Relaxed structures: P213 CoSi(100) on Pmmn TaNi3(010)

1 cell of CoSi(100) on 1 of TaNi3(010), with [001] along [100]; the film is strained by +2.7% and −4.0% in the plane and +0.8% along its normal. The learned potential PET-MAD placed the film on the substrate, for up to three pairs of terminations. DFT then relaxed up to 6 Å on each side of the interface, with the rest of the substrate held and the rest of the film rigid, and the same atoms of each slab alone.

The interface (12 Co, 15 Ni, 12 Si and 5 Ta atoms), relaxed in r2SCAN+rVV10:
44
Lattice="4.1985 0 0 0 4.4928 0 0 0 38.4" pbc="T T F"
Ni 4.196 0.766 6.969
Ta 2.099 3.851 7.079
Ni 2.097 1.552 8.158
Ni 4.197 2.939 8.162
Ta 4.194 0.681 9.424
Ni 2.096 3.685 9.451
Ni 2.099 1.541 10.726
Ni 4.198 2.96 10.712
Ni 0 0.814 11.978
Ta 2.099 3.817 11.978
Ni 2.101 1.54 13.228
Ni 0.003 2.97 13.244
Ta 0.001 0.696 14.528
Ni 2.103 3.69 14.484
Ni 2.103 1.554 15.708
Ni 0.012 2.973 15.764
Ta 2.139 3.852 16.989
Ni 4.182 0.836 17.075
Ni 2.009 1.612 18.117
Ni 0.082 3.013 18.288
Co 2.382 3.906 19.598
Si 3.367 1.529 19.745
Si 0.349 3.823 20.435
Co 1.233 1.62 20.593
Co 3.318 0.662 21.853
Si 2.477 2.993 21.854
Si 1.18 0.719 22.718
Co 0.332 2.908 22.742
Co 2.444 3.85 24.033
Si 3.279 1.552 24.082
Si 0.381 3.794 24.915
Co 1.22 1.605 24.953
Co 3.314 0.659 26.234
Si 2.473 2.97 26.274
Si 1.172 0.725 27.113
Co 0.334 2.912 27.144
Co 2.43 3.85 28.404
Si 3.277 1.551 28.464
Co 1.218 1.594 29.296
Si 0.379 3.783 29.322
Co 3.281 0.665 30.567
Si 2.472 2.962 30.739
Co 0.371 2.893 31.421
Si 1.148 0.647 31.483

The slab of Pmmn TaNi3(010) alone (15 Ni and 5 Ta atoms), relaxed in r2SCAN+rVV10:
20
Lattice="4.1985 0 0 0 4.4928 0 0 0 25.6" pbc="T T F"
Ni 4.196 0.766 7.21
Ta 2.099 3.851 7.32
Ni 2.097 1.552 8.399
Ni 4.197 2.939 8.403
Ta 4.194 0.681 9.665
Ni 2.096 3.685 9.692
Ni 2.099 1.541 10.966
Ni 4.198 2.96 10.952
Ni 0 0.814 12.219
Ta 2.099 3.817 12.219
Ni 2.099 1.54 13.485
Ni 0 2.962 13.476
Ni 2.099 3.688 14.734
Ta 0 0.678 14.765
Ni 2.099 1.549 15.979
Ni 0 2.954 15.95
Ta 2.099 3.829 17.231
Ni 0 0.812 17.365
Ni 2.099 1.578 18.415
Ni 0 2.972 18.366

The strained slab of P213 CoSi(100) alone (12 Co and 12 Si atoms), relaxed in r2SCAN+rVV10:
24
Lattice="4.1985 0 0 0 4.4928 0 0 0 25.6" pbc="T T F"
Si 3.279 1.673 6.908
Co 2.507 3.918 6.94
Si 0.417 3.84 7.641
Co 1.208 1.641 7.782
Co 3.344 0.713 9.055
Si 2.509 3.008 9.059
Si 1.205 0.742 9.913
Co 0.362 2.933 9.953
Co 2.468 3.873 11.24
Si 3.303 1.571 11.283
Si 0.406 3.819 12.12
Co 1.245 1.629 12.159
Co 3.339 0.683 13.44
Si 2.499 2.995 13.48
Si 1.197 0.75 14.318
Co 0.36 2.937 14.35
Co 2.455 3.875 15.61
Si 3.302 1.576 15.669
Co 1.243 1.618 16.501
Si 0.404 3.808 16.527
Co 3.307 0.69 17.773
Si 2.497 2.987 17.945
Co 0.397 2.917 18.626
Si 1.173 0.671 18.689

The interface (12 Co, 15 Ni, 12 Si and 5 Ta atoms), relaxed in r2SCAN+rVV10:
44
Lattice="4.1985 0 0 0 4.4928 0 0 0 38.4" pbc="T T F"
Ni 0.002 2.906 6.715
Ni 0 0.746 7.644
Ta 2.102 3.84 7.772
Ni 2.1 1.55 8.92
Ni 0.001 2.914 9.035
Ta 4.197 0.677 10.192
Ni 2.098 3.688 10.217
Ni 2.099 1.536 11.485
Ni 4.198 2.959 11.486
Ni 0 0.814 12.742
Ta 2.099 3.817 12.742
Ni 2.094 1.53 14.025
Ni 4.195 2.958 13.982
Ni 2.096 3.691 15.237
Ta 4.193 0.67 15.314
Ni 4.185 2.914 16.416
Ni 2.079 1.579 16.589
Ta 2.135 3.855 17.697
Ni 0.025 0.779 17.947
Ni 0.181 2.936 18.751
Co 2.316 1.866 19.762
Si 3.218 4.261 19.999
Si 0.294 1.887 20.696
Co 1.15 4.123 20.815
Co 3.216 0.589 22.092
Si 2.385 2.742 22.073
Si 1.079 0.511 22.952
Co 0.243 2.811 22.971
Co 2.347 1.877 24.261
Si 3.183 4.172 24.308
Si 0.285 1.93 25.144
Co 1.124 4.119 25.182
Co 3.218 0.572 26.463
Si 2.377 2.753 26.503
Si 1.076 0.506 27.342
Co 0.238 2.811 27.373
Co 2.334 1.873 28.633
Si 3.181 4.173 28.693
Co 1.122 4.13 29.525
Si 0.283 1.94 29.55
Co 3.185 0.565 30.796
Si 2.376 2.761 30.968
Co 0.275 2.831 31.65
Si 1.052 0.584 31.712

The slab of Pmmn TaNi3(010) alone (15 Ni and 5 Ta atoms), relaxed in r2SCAN+rVV10:
20
Lattice="4.1985 0 0 0 4.4928 0 0 0 25.6" pbc="T T F"
Ni 0.002 2.906 6.771
Ni 0 0.746 7.7
Ta 2.102 3.84 7.828
Ni 2.1 1.55 8.976
Ni 0.001 2.914 9.091
Ta 4.197 0.677 10.248
Ni 2.098 3.688 10.273
Ni 2.099 1.536 11.541
Ni 4.198 2.959 11.542
Ni 0 0.814 12.798
Ta 2.099 3.817 12.798
Ni 2.099 1.538 14.065
Ni 0 2.958 14.058
Ni 2.1 3.691 15.321
Ta 0 0.668 15.355
Ni 0 2.912 16.509
Ni 2.099 1.56 16.623
Ta 2.099 3.863 17.763
Ni 0 0.759 17.922
Ni 4.197 2.929 18.829

The interface (12 Co, 15 Ni, 12 Si and 5 Ta atoms), relaxed in r2SCAN+rVV10:
44
Lattice="4.1985 0 0 0 4.4928 0 0 0 38.4" pbc="T T F"
Ni 2.099 1.518 6.901
Ni 4.195 2.921 6.882
Ni 2.098 3.682 7.948
Ta 0.001 0.685 8.042
Ni 2.099 1.536 9.322
Ni 4.198 2.965 9.309
Ni 4.197 0.811 10.542
Ta 2.098 3.814 10.512
Ni 2.099 1.537 11.794
Ni 0 2.956 11.798
Ta 0.007 0.672 13.06
Ni 2.104 3.682 13.053
Ni 2.111 1.527 14.325
Ni 0.013 2.95 14.307
Ni 0.005 0.792 15.564
Ta 2.109 3.793 15.592
Ni 0.011 2.945 16.815
Ni 2.144 1.507 16.862
Ta 0.095 0.718 18.061
Ni 2.018 3.615 18.107
Co 2.352 1.175 19.666
Si 3.346 3.271 19.758
Si 0.318 1.114 20.627
Co 1.191 3.415 20.645
Si 2.427 0.285 21.939
Co 3.25 2.471 21.931
Co 0.284 0.23 22.835
Si 1.122 2.534 22.798
Co 2.383 1.167 24.116
Si 3.219 3.359 24.163
Si 0.32 1.112 25
Co 1.16 3.416 25.038
Co 3.254 2.47 26.319
Si 2.413 0.289 26.359
Co 0.274 0.23 27.229
Si 1.111 2.536 27.198
Co 2.37 1.168 28.489
Si 3.216 3.362 28.549
Si 0.319 1.101 29.407
Co 1.157 3.405 29.381
Co 3.221 2.476 30.652
Si 2.412 0.28 30.824
Co 0.311 0.21 31.506
Si 1.088 2.458 31.569

The slab of Pmmn TaNi3(010) alone (15 Ni and 5 Ta atoms), relaxed in r2SCAN+rVV10:
20
Lattice="4.1985 0 0 0 4.4928 0 0 0 25.6" pbc="T T F"
Ni 2.099 1.518 7.229
Ni 4.195 2.921 7.21
Ni 2.098 3.682 8.276
Ta 0.001 0.685 8.37
Ni 2.099 1.536 9.65
Ni 4.198 2.965 9.637
Ta 2.098 3.814 10.84
Ni 4.197 0.811 10.87
Ni 2.099 1.537 12.122
Ni 0 2.956 12.126
Ta 0 0.676 13.377
Ni 2.099 3.691 13.395
Ni 0 2.955 14.639
Ni 2.099 1.538 14.652
Ni 0 0.81 15.906
Ta 2.099 3.81 15.96
Ni 2.1 1.547 17.204
Ni 0 2.927 17.183
Ta 0 0.608 18.265
Ni 2.099 3.715 18.43
